Relaxed structures from a DFT study of these cases:
- tricarbonyl(2,3-dimethylbutadiene)ruthenium adsorbed on a full inhibitor layer of ethanol (bound by EtOH → C2H5O* + ½ H2; 4.7 per nm²) on bare Cu(111)
- the reaction Ru(dmbd)(CO)3 → Ru(dmbd)(CO)2* + CO* (Ru(dmbd)(CO)3 = tricarbonyl(2,3-dimethylbutadiene)ruthenium) at a full inhibitor layer of ethanol (bound by EtOH → C2H5O* + ½ H2; 4.7 per nm²) on bare Cu(111)
- tricarbonyl(2,3-dimethylbutadiene)ruthenium adsorbed on a full inhibitor layer of ethanol (bound by EtOH → C2H5O* + ½ H2; 4.7 per nm²), less one molecule per cell, on bare Cu(111)
- the reaction Ru(dmbd)(CO)3 → Ru(CO)3* + dmbd* (Ru(dmbd)(CO)3 = tricarbonyl(2,3-dimethylbutadiene)ruthenium) at a full inhibitor layer of ethanol (bound by EtOH → C2H5O* + ½ H2; 4.7 per nm²), less one molecule per cell, on bare Cu(111)
- the reaction Ru(dmbd)(CO)3 → Ru(dmbd)(CO)2* + CO* (Ru(dmbd)(CO)3 = tricarbonyl(2,3-dimethylbutadiene)ruthenium) at a full inhibitor layer of ethanol (bound by EtOH → C2H5O* + ½ H2; 4.7 per nm²), less one molecule per cell, on bare Cu(111)

They can include metastable forms and reference structures, such as a clean host or a free molecule. Learned potentials proposed many of the starting structures, and made any amorphous part.

A slab (C23Cu108H45O10Ru), relaxed in r2SCAN+rVV10 with the first 54 atoms held:
187
Lattice="13.0813 0 0 -6.5407 11.3288 0 0 0 30" pbc="T T F"
Cu 2.907 0 6
Cu 7.267 0 6
Cu 11.628 0 6
Cu 0.727 1.259 6
Cu 5.087 1.259 6
Cu 9.448 1.259 6
Cu -1.454 2.518 6
Cu 2.907 2.518 6
Cu 7.267 2.518 6
Cu 0.727 3.776 6
Cu 5.087 3.776 6
Cu 9.448 3.776 6
Cu -1.454 5.035 6
Cu 2.907 5.035 6
Cu 7.267 5.035 6
Cu -3.634 6.294 6
Cu 0.727 6.294 6
Cu 5.087 6.294 6
Cu -1.454 7.553 6
Cu 2.907 7.553 6
Cu 7.267 7.553 6
Cu -3.634 8.811 6
Cu 0.727 8.811 6
Cu 5.087 8.811 6
Cu -5.814 10.07 6
Cu -1.453 10.07 6
Cu 2.907 10.07 6
Cu 1.454 0 8.056
Cu 5.814 0 8.056
Cu 10.174 0 8.056
Cu -0.727 1.259 8.056
Cu 3.634 1.259 8.056
Cu 7.994 1.259 8.056
Cu 1.454 2.518 8.056
Cu 5.814 2.518 8.056
Cu 10.174 2.518 8.056
Cu -0.727 3.776 8.056
Cu 3.634 3.776 8.056
Cu 7.994 3.776 8.056
Cu -2.907 5.035 8.056
Cu 1.454 5.035 8.056
Cu 5.814 5.035 8.056
Cu -0.727 6.294 8.056
Cu 3.634 6.294 8.056
Cu 7.994 6.294 8.056
Cu -2.907 7.553 8.056
Cu 1.454 7.553 8.056
Cu 5.814 7.553 8.056
Cu -5.087 8.811 8.056
Cu -0.727 8.811 8.056
Cu 3.634 8.811 8.056
Cu -2.907 10.07 8.056
Cu 1.454 10.07 8.056
Cu 5.814 10.07 8.056
Cu 2.186 1.249 10.091
Cu 6.514 1.249 10.084
Cu 10.898 1.24 10.123
Cu -0.019 2.529 10.125
Cu 4.343 2.496 10.089
Cu 8.723 2.508 10.083
Cu 2.178 3.755 10.128
Cu 6.545 3.784 10.098
Cu 10.883 3.757 10.083
Cu 0 5.025 10.081
Cu 4.333 5.014 10.092
Cu 8.715 5.018 10.134
Cu -2.201 6.306 10.128
Cu 2.174 6.279 10.108
Cu 6.546 6.28 10.08
Cu 0.003 7.545 10.141
Cu 8.711 7.533 10.084
Cu 4.353 7.551 10.111
Cu -2.181 8.803 10.08
Cu 2.157 8.792 10.117
Cu 6.535 8.79 10.112
Cu -0.004 10.036 10.108
Cu -4.379 10.084 10.124
Cu 4.351 10.055 10.109
Cu -2.18 11.309 10.123
Cu 2.192 11.321 10.109
Cu 6.523 11.311 10.078
Cu 7.247 0.026 12.076
Cu 11.613 0.024 12.137
Cu 0.719 1.254 12.059
Cu 7.24 2.503 12.086
Cu 5.095 3.764 12.09
Cu 9.418 3.796 12.141
Cu -1.477 5.025 12.066
Cu 5.085 6.249 12.078
Cu 0.682 6.291 12.119
Cu 2.943 7.477 12.144
Cu 7.251 7.556 12.114
Cu -3.653 8.805 12.057
Cu -1.476 10.092 12.134
Cu 2.891 10.106 12.134
Cu 9.381 1.209 12.16
Cu 5.145 1.262 12.162
Cu -1.402 2.513 12.168
Cu 2.893 2.526 12.156
Cu 0.696 3.723 12.178
Cu 2.99 5.005 12.183
Cu 7.214 4.953 12.19
Cu -3.602 6.285 12.198
Cu -1.499 7.49 12.175
Cu 5.072 8.721 12.155
Cu 0.744 8.816 12.23
Cu -5.779 10.059 12.157
Cu -3.671 11.271 12.182
O 3.658 1.243 13.536
O 10.155 2.492 13.489
O 1.461 5.07 13.503
O 7.906 6.295 13.534
O -0.892 8.814 13.549
O 2.373 8.77 13.546
O 5.765 10.054 13.51
H 5.556 6.724 14.737
H 5.583 2.608 14.847
H -3.032 7.828 14.795
H -3.14 9.597 14.798
H -5.166 10.956 14.813
H 0.09 0.839 14.928
C 3.892 1.281 14.936
C 10.139 2.459 14.905
C 1.409 5.113 14.923
C 7.679 6.423 14.929
C -1.139 8.813 14.945
C 5.938 10.128 14.919
H 2.932 10.95 14.945
H 4.028 3.43 15.027
H 6.022 5.045 15.03
C 2.448 8.859 14.956
H 8.1 1.783 15.062
H 1.663 2.988 15.135
H -0.02 3.52 15.135
H 8.288 3.541 15.102
H 1.209 10.615 15.074
H 4.495 0.406 15.214
H 10.591 1.518 15.241
H 0.699 5.893 15.226
H 7.909 7.454 15.23
C -2.62 8.739 15.236
C 4.606 2.554 15.337
H 10.767 3.276 15.276
H 2.4 5.399 15.302
C 6.25 6.082 15.292
H 3.442 8.522 15.282
H 6.262 9.143 15.281
C -6.126 11.185 15.285
C 8.728 2.596 15.435
H -0.625 7.953 15.392
H 1.709 8.179 15.399
H -0.708 9.724 15.382
C 2.197 10.282 15.404
H 4.972 10.352 15.387
H 2.93 1.199 15.459
C 0.986 3.772 15.483
H 8.382 5.765 15.457
O -1.912 5.735 16.039
H -2.813 8.725 16.314
H 4.749 2.595 16.42
H 6.071 6.225 16.361
H -5.988 11.238 16.368
H 8.728 2.568 16.529
H 2.261 10.38 16.492
H 0.99 3.781 16.577
C -1.906 5.208 17.058
O 11.634 1.547 17.732
H 7.785 4.747 17.788
H 8.343 6.418 17.892
C 11.473 2.625 18.088
C 8.066 5.542 18.478
H 7.879 2.842 18.659
Ru -1.912 4.38 18.78
H 7.181 5.807 19.065
H -2.908 7.061 19.249
C -0.114 4.796 19.276
C 9.186 5.157 19.398
H 8.893 1.764 19.628
C 8.382 2.728 19.617
O 0.952 5.056 19.604
C -2.875 6.104 19.757
C 9.341 3.839 19.917
H 7.613 2.697 20.395
C 10.505 3.609 20.732
H -2.523 6.161 20.78
H 10.702 2.578 21.003
H -2.3 4.324 21.497

A slab (C23Cu108H45O10Ru), relaxed in r2SCAN+rVV10 with the first 54 atoms held:
187
Lattice="13.0813 0 0 -6.5407 11.3288 0 0 0 30" pbc="T T F"
Cu 2.907 0 6
Cu 7.267 0 6
Cu 11.628 0 6
Cu 0.727 1.259 6
Cu 5.087 1.259 6
Cu 9.448 1.259 6
Cu -1.454 2.518 6
Cu 2.907 2.518 6
Cu 7.267 2.518 6
Cu 0.727 3.776 6
Cu 5.087 3.776 6
Cu 9.448 3.776 6
Cu -1.454 5.035 6
Cu 2.907 5.035 6
Cu 7.267 5.035 6
Cu -3.634 6.294 6
Cu 0.727 6.294 6
Cu 5.087 6.294 6
Cu -1.454 7.553 6
Cu 2.907 7.553 6
Cu 7.267 7.553 6
Cu -3.634 8.811 6
Cu 0.727 8.811 6
Cu 5.087 8.811 6
Cu -5.814 10.07 6
Cu -1.453 10.07 6
Cu 2.907 10.07 6
Cu 1.454 0 8.056
Cu 5.814 0 8.056
Cu 10.174 0 8.056
Cu -0.727 1.259 8.056
Cu 3.634 1.259 8.056
Cu 7.994 1.259 8.056
Cu 1.454 2.518 8.056
Cu 5.814 2.518 8.056
Cu 10.174 2.518 8.056
Cu -0.727 3.776 8.056
Cu 3.634 3.776 8.056
Cu 7.994 3.776 8.056
Cu -2.907 5.035 8.056
Cu 1.454 5.035 8.056
Cu 5.814 5.035 8.056
Cu -0.727 6.294 8.056
Cu 3.634 6.294 8.056
Cu 7.994 6.294 8.056
Cu -2.907 7.553 8.056
Cu 1.454 7.553 8.056
Cu 5.814 7.553 8.056
Cu -5.087 8.811 8.056
Cu -0.727 8.811 8.056
Cu 3.634 8.811 8.056
Cu -2.907 10.07 8.056
Cu 1.454 10.07 8.056
Cu 5.814 10.07 8.056
Cu 2.186 1.243 10.087
Cu 10.899 1.246 10.126
Cu 6.518 1.25 10.085
Cu -0.018 2.53 10.127
Cu 4.346 2.492 10.09
Cu 8.724 2.505 10.08
Cu 2.181 3.755 10.125
Cu 6.547 3.785 10.099
Cu 10.888 3.76 10.078
Cu 0.01 5.023 10.082
Cu 4.333 5.013 10.09
Cu 8.714 5.025 10.128
Cu -2.202 6.301 10.113
Cu 2.173 6.279 10.111
Cu 6.546 6.283 10.079
Cu -0.006 7.534 10.134
Cu 4.35 7.549 10.115
Cu 8.718 7.552 10.11
Cu -2.192 8.806 10.092
Cu 2.173 8.794 10.087
Cu 6.531 8.79 10.113
Cu -0.014 10.044 10.101
Cu 4.348 10.057 10.111
Cu -2.183 11.31 10.113
Cu 2.194 11.322 10.113
Cu 6.525 11.308 10.076
Cu -4.375 10.064 10.152
Cu 7.249 0.014 12.089
Cu 11.601 0.026 12.129
Cu 0.714 1.254 12.059
Cu 7.242 2.502 12.082
Cu 5.094 3.764 12.09
Cu 9.422 3.791 12.115
Cu -1.464 5.03 12.055
Cu 5.077 6.249 12.081
Cu 0.675 6.306 12.147
Cu 2.93 7.492 12.149
Cu 7.242 7.552 12.113
Cu 0.706 8.809 12.141
Cu -1.407 10.088 12.149
Cu 2.887 10.095 12.144
Cu 9.379 1.208 12.174
Cu 5.152 1.256 12.161
Cu -1.396 2.52 12.174
Cu 2.899 2.526 12.151
Cu 0.709 3.726 12.174
Cu 2.984 5.011 12.18
Cu 7.212 4.957 12.188
Cu -3.59 6.269 12.179
Cu -1.456 7.511 12.173
Cu 5.057 8.716 12.155
Cu -3.671 8.806 12.158
Cu -5.791 10.068 12.171
Cu -3.679 11.292 12.161
O 3.666 1.222 13.525
O 10.155 2.52 13.492
O 1.466 5.056 13.515
O 7.944 6.298 13.528
O -2.188 8.849 13.539
O 2.188 8.771 13.526
O 5.736 10.046 13.495
H 5.634 6.948 14.699
H 8.074 3.546 14.834
H -0.24 0.922 14.895
C 3.866 1.263 14.929
C 10.03 2.648 14.898
H 5.51 2.659 14.932
C 1.46 5.026 14.937
C 7.724 6.47 14.921
C 2.114 8.826 14.941
C 5.758 10.168 14.912
H 8.058 1.784 14.987
H 1.518 2.878 15.043
H 3.913 3.414 14.977
H 5.951 5.245 15.045
H -0.919 7.02 15.019
C -2.123 8.793 14.956
H 0.801 10.533 14.976
H -5.409 11.137 14.981
H -0.106 3.566 15.117
H -2.651 6.706 15.079
H 2.518 10.937 15.081
H 4.506 0.418 15.217
H 10.542 3.567 15.213
H 8.05 7.481 15.203
C 8.574 2.694 15.307
H 2.483 5.204 15.296
H 0.838 5.848 15.308
C 6.267 6.266 15.278
H 1.359 8.106 15.284
H 6.116 9.222 15.34
H -1.317 9.455 15.3
H 4.733 10.328 15.269
C -6.43 11.311 15.336
H 2.898 1.132 15.429
H 10.538 1.799 15.377
C 4.502 2.571 15.35
C 0.928 3.705 15.445
C -1.867 7.379 15.43
H 3.081 8.515 15.358
H -3.065 9.18 15.369
C 1.758 10.221 15.407
H 8.353 5.756 15.471
H 6.095 6.455 16.342
H 0.123 0.089 16.424
H 4.558 2.642 16.44
H 8.489 2.787 16.392
H 0.957 3.662 16.538
H -1.821 7.326 16.521
H 1.689 10.262 16.497
H 6.707 1.559 17.297
H 6.668 3.679 17.324
O 10.483 0.238 17.735
O -2.467 4.738 17.703
H 7.276 5.105 18.172
H 6.981 0.104 18.26
C 6.593 1.122 18.288
C 10.177 3.896 18.347
C 6.717 4.176 18.291
C 10.083 1.112 18.362
H 5.521 1.055 18.501
H 5.695 4.447 18.577
C 7.266 1.909 19.372
Ru 9.4 2.534 19.44
C 7.325 3.333 19.37
H 8.021 0.17 20.389
H 8.222 5.007 20.377
C 7.933 1.249 20.462
C 8.047 3.94 20.457
C 10.716 2.486 20.826
H 7.808 1.611 21.475
H 7.891 3.595 21.472
O 11.461 2.464 21.694

A slab (C23Cu108H45O10Ru), relaxed in r2SCAN+rVV10 with the first 54 atoms held:
187
Lattice="13.0813 0 0 -6.5407 11.3288 0 0 0 30" pbc="T T F"
Cu 2.907 0 6
Cu 7.267 0 6
Cu 11.628 0 6
Cu 0.727 1.259 6
Cu 5.087 1.259 6
Cu 9.448 1.259 6
Cu -1.454 2.518 6
Cu 2.907 2.518 6
Cu 7.267 2.518 6
Cu 0.727 3.776 6
Cu 5.087 3.776 6
Cu 9.448 3.776 6
Cu -1.454 5.035 6
Cu 2.907 5.035 6
Cu 7.267 5.035 6
Cu -3.634 6.294 6
Cu 0.727 6.294 6
Cu 5.087 6.294 6
Cu -1.454 7.553 6
Cu 2.907 7.553 6
Cu 7.267 7.553 6
Cu -3.634 8.811 6
Cu 0.727 8.811 6
Cu 5.087 8.811 6
Cu -5.814 10.07 6
Cu -1.453 10.07 6
Cu 2.907 10.07 6
Cu 1.454 0 8.056
Cu 5.814 0 8.056
Cu 10.174 0 8.056
Cu -0.727 1.259 8.056
Cu 3.634 1.259 8.056
Cu 7.994 1.259 8.056
Cu 1.454 2.518 8.056
Cu 5.814 2.518 8.056
Cu 10.174 2.518 8.056
Cu -0.727 3.776 8.056
Cu 3.634 3.776 8.056
Cu 7.994 3.776 8.056
Cu -2.907 5.035 8.056
Cu 1.454 5.035 8.056
Cu 5.814 5.035 8.056
Cu -0.727 6.294 8.056
Cu 3.634 6.294 8.056
Cu 7.994 6.294 8.056
Cu -2.907 7.553 8.056
Cu 1.454 7.553 8.056
Cu 5.814 7.553 8.056
Cu -5.087 8.811 8.056
Cu -0.727 8.811 8.056
Cu 3.634 8.811 8.056
Cu -2.907 10.07 8.056
Cu 1.454 10.07 8.056
Cu 5.814 10.07 8.056
Cu 10.892 1.23 10.122
Cu 2.183 1.251 10.09
Cu 6.525 1.252 10.117
Cu 0.004 2.528 10.094
Cu 4.349 2.496 10.081
Cu 8.705 2.485 10.089
Cu 2.173 3.769 10.126
Cu 6.563 3.762 10.137
Cu 10.886 3.765 10.065
Cu -0.024 5.028 10.097
Cu 4.333 5.017 10.089
Cu 8.714 5.035 10.135
Cu -2.202 6.301 10.111
Cu 2.173 6.288 10.093
Cu 6.542 6.271 10.07
Cu 8.726 7.52 10.092
Cu 4.355 7.558 10.1
Cu -2.172 8.781 10.094
Cu 2.145 8.803 10.111
Cu 6.537 8.799 10.097
Cu 0.001 10.05 10.134
Cu -4.373 10.085 10.117
Cu 4.351 10.059 10.112
Cu -2.177 11.306 10.119
Cu 2.181 11.305 10.109
Cu 6.527 11.314 10.076
Cu -0.021 7.541 10.166
Cu -3.652 8.807 12.046
Cu 0.708 1.273 12.062
Cu 5.117 1.273 12.145
Cu 2.876 2.546 12.128
Cu 11.626 2.511 12.114
Cu 9.448 3.738 12.082
Cu 5.087 3.78 12.083
Cu -1.503 4.959 12.122
Cu 0.698 6.28 12.106
Cu 5.073 6.274 12.068
Cu 2.917 7.528 12.104
Cu 7.241 7.571 12.063
Cu 5.078 8.745 12.147
Cu -5.765 10.071 12.145
Cu -1.491 10.079 12.122
Cu 2.924 10.066 12.143
Cu 0.698 11.291 12.114
Cu 11.632 0.043 12.166
Cu 9.521 1.259 12.151
Cu 7.247 2.553 12.202
Cu 0.672 3.724 12.184
Cu 2.995 5.032 12.175
Cu 7.209 4.989 12.208
Cu 0.74 8.777 12.245
Cu -3.67 11.289 12.178
Cu 9.425 6.267 12.294
Cu -1.523 7.433 12.303
O 8.065 1.135 13.492
O 3.651 1.316 13.53
O 1.488 5.086 13.495
O 5.828 10.057 13.509
C -2.168 5.92 13.622
O 7.793 6.416 13.574
O -0.877 8.843 13.564
O 2.401 8.777 13.627
H 5.419 7.085 14.537
H -2.75 10.28 14.608
H 0.485 0.811 14.7
H 3.588 3.74 14.715
H 3.232 7.249 14.738
C 8.313 0.768 14.848
H 5.232 3.101 14.757
O -2.231 5.886 14.818
C 2.983 8.314 14.846
H -3.313 8.616 14.806
H 2.294 11.133 14.845
C 3.708 1.596 14.925
H -0.11 3.527 14.877
C 1.268 5.145 14.903
C 7.519 6.896 14.883
H 7.709 7.978 14.909
C 5.924 10.309 14.911
H -5.043 10.694 14.895
H 6.309 0.079 15.034
H 3.925 8.843 15.006
C -1.181 8.868 14.95
O 7.511 3.752 15.106
H 0.507 5.909 15.107
H 1.554 3.04 15.186
C 4.232 2.99 15.182
C -2.594 9.356 15.17
H 5.002 10.792 15.246
C -5.965 11.181 15.223
H 2.705 1.467 15.346
H 8.98 1.508 15.295
H 5.881 5.545 15.275
C 6.085 6.617 15.27
H 4.355 0.859 15.409
C 0.807 3.802 15.4
H 2.196 5.457 15.397
H -1.054 7.859 15.357
H 6.014 9.348 15.431
H -0.463 9.518 15.455
C 7.016 0.677 15.613
C 8.535 4.029 15.564
H 8.22 6.425 15.586
H 6.583 1.664 15.764
H 1.159 7.919 15.929
C 2.08 8.487 16.047
O 11.419 1.762 16.098
C 10.985 2.834 16.075
H 1.823 9.535 16.206
H -2.797 9.556 16.224
H 0.637 0.057 16.295
H 4.286 3.196 16.256
H 5.851 7.029 16.256
H 0.604 3.813 16.473
Ru 10.113 4.436 16.474
H 7.161 0.206 16.589
H 2.594 8.123 16.941
H -1.746 7.73 17.524
H -3.511 7.798 17.466
H -0.608 5.703 17.645
C -1.487 5.146 17.956
H 7.792 6.847 18.02
C -2.66 7.404 18.019
H 7.054 5.243 18.083
C -2.686 5.911 18.144
H 8.37 3.202 18.268
C 9.304 3.757 18.292
C 9.181 5.204 18.317
C 7.849 5.868 18.494
H -1.271 4.301 18.6
H 10.058 3.277 18.912
H -2.673 7.855 19.017
H 7.639 6.004 19.56

A slab (C23Cu108H45O10Ru), relaxed in r2SCAN+rVV10 with the first 54 atoms held:
187
Lattice="13.0813 0 0 -6.5407 11.3288 0 0 0 30" pbc="T T F"
Cu 2.907 0 6
Cu 7.267 0 6
Cu 11.628 0 6
Cu 0.727 1.259 6
Cu 5.087 1.259 6
Cu 9.448 1.259 6
Cu -1.454 2.518 6
Cu 2.907 2.518 6
Cu 7.267 2.518 6
Cu 0.727 3.776 6
Cu 5.087 3.776 6
Cu 9.448 3.776 6
Cu -1.454 5.035 6
Cu 2.907 5.035 6
Cu 7.267 5.035 6
Cu -3.634 6.294 6
Cu 0.727 6.294 6
Cu 5.087 6.294 6
Cu -1.454 7.553 6
Cu 2.907 7.553 6
Cu 7.267 7.553 6
Cu -3.634 8.811 6
Cu 0.727 8.811 6
Cu 5.087 8.811 6
Cu -5.814 10.07 6
Cu -1.453 10.07 6
Cu 2.907 10.07 6
Cu 1.454 0 8.056
Cu 5.814 0 8.056
Cu 10.174 0 8.056
Cu -0.727 1.259 8.056
Cu 3.634 1.259 8.056
Cu 7.994 1.259 8.056
Cu 1.454 2.518 8.056
Cu 5.814 2.518 8.056
Cu 10.174 2.518 8.056
Cu -0.727 3.776 8.056
Cu 3.634 3.776 8.056
Cu 7.994 3.776 8.056
Cu -2.907 5.035 8.056
Cu 1.454 5.035 8.056
Cu 5.814 5.035 8.056
Cu -0.727 6.294 8.056
Cu 3.634 6.294 8.056
Cu 7.994 6.294 8.056
Cu -2.907 7.553 8.056
Cu 1.454 7.553 8.056
Cu 5.814 7.553 8.056
Cu -5.087 8.811 8.056
Cu -0.727 8.811 8.056
Cu 3.634 8.811 8.056
Cu -2.907 10.07 8.056
Cu 1.454 10.07 8.056
Cu 5.814 10.07 8.056
Cu 2.166 1.244 10.111
Cu 10.873 1.229 10.118
Cu 6.523 1.25 10.107
Cu 0.008 2.509 10.102
Cu 4.345 2.495 10.077
Cu 8.714 2.502 10.117
Cu 2.177 3.766 10.123
Cu 6.546 3.763 10.114
Cu 10.881 3.76 10.063
Cu -0.008 5.026 10.07
Cu 4.326 5.022 10.087
Cu 8.72 5.012 10.124
Cu -2.208 6.303 10.141
Cu 2.174 6.293 10.128
Cu 6.54 6.287 10.074
Cu -0.006 7.532 10.116
Cu 8.706 7.516 10.099
Cu 4.352 7.551 10.076
Cu -2.18 8.795 10.081
Cu 2.174 8.803 10.122
Cu 6.543 8.788 10.144
Cu -4.37 10.07 10.113
Cu -0.004 10.063 10.106
Cu 4.359 10.062 10.103
Cu -2.183 11.307 10.117
Cu 2.176 11.307 10.118
Cu 6.538 11.312 10.083
Cu 11.61 0.009 12.134
Cu 0.72 1.286 12.137
Cu 5.105 1.267 12.129
Cu 11.612 2.519 12.078
Cu 2.875 2.552 12.133
Cu 0.665 3.739 12.132
Cu 5.06 3.788 12.084
Cu -1.473 5.025 12.071
Cu 7.215 5.001 12.124
Cu 0.702 6.297 12.124
Cu 5.069 6.254 12.055
Cu -3.651 8.781 12.065
Cu 0.789 8.795 12.133
Cu 5.128 8.773 12.12
Cu -1.491 10.071 12.123
Cu 0.697 11.28 12.113
Cu 9.495 1.24 12.195
Cu 7.207 2.575 12.157
Cu 9.467 3.76 12.162
Cu 2.952 5.023 12.202
Cu -3.612 6.281 12.223
Cu -1.496 7.487 12.184
Cu 2.913 7.497 12.157
Cu 7.242 7.551 12.192
Cu 7.289 10.009 12.177
Cu 2.91 10.091 12.165
Cu -3.663 11.244 12.166
O 7.898 1.24 13.488
O 3.606 1.259 13.491
O -0.682 8.828 13.49
O 3.704 8.76 13.54
O -6.534 11.324 13.52
O 1.277 5.014 13.572
O 7.862 6.218 13.588
C 9.888 3.713 13.945
H -0.228 3.06 14.553
C 0.654 5.012 14.846
H -0.288 5.579 14.789
C 7.743 1.141 14.898
C 3.617 1.394 14.908
H 5.194 2.863 14.945
H 3.567 3.549 14.915
C 7.378 5.857 14.88
H 3.281 6.468 14.872
C 4.023 8.485 14.902
C -0.754 8.921 14.906
H -2.867 9.29 14.913
C 6.389 11.267 14.934
H 7.37 4.76 14.963
H 6.333 6.187 14.968
H 5.078 8.187 14.965
H 1.896 10.441 14.97
H 6.692 0.914 15.121
O 10.177 3.68 15.058
H -2.423 7.591 15.078
H 7.099 9.25 15.074
H 9.696 0.329 15.241
H -0.453 9.931 15.211
H 5.341 11.044 15.163
H 4.212 0.575 15.336
H 2.591 1.273 15.275
H 7.973 2.115 15.349
C 4.176 2.737 15.326
C 0.374 3.594 15.297
H -0.033 8.215 15.34
C 8.655 0.072 15.45
H 0.068 0.925 15.356
C 3.14 7.389 15.448
H 2.09 7.681 15.367
C -2.151 8.605 15.378
H -4.739 10.47 15.366
H 1.298 3.042 15.455
H 3.903 9.402 15.488
C -5.787 10.22 15.539
H 1.306 5.514 15.569
H 9.237 6.052 15.943
H 8.271 7.534 15.905
C 8.221 6.448 15.987
H -0.286 3.626 16.206
H 4.193 2.825 16.415
H 3.37 7.189 16.499
H -2.24 8.69 16.464
H 1.998 11.293 16.531
H 7.129 10.138 16.617
H 7.794 6.191 16.961
H -0.135 6.537 17.144
H -1.704 5.717 17.174
O 11.24 0.662 17.678
C 12.013 1.515 17.754
C -0.883 6.083 17.792
C 1.69 1.806 18.033
Ru 0.158 2.907 18.016
H 1.732 5.403 17.973
O 2.609 1.128 18.194
H -1.288 6.874 18.432
H 10.076 4.573 18.476
C 1.144 4.796 18.653
C -0.27 5.012 18.65
C -1.086 4.099 19.367
C 10.5 4.201 19.409
H 10.057 3.228 19.621
H 1.657 4.538 19.572
C -0.366 3.034 20.045
H 10.191 4.884 20.208
H -0.976 2.244 20.471
H 0.495 3.28 20.661
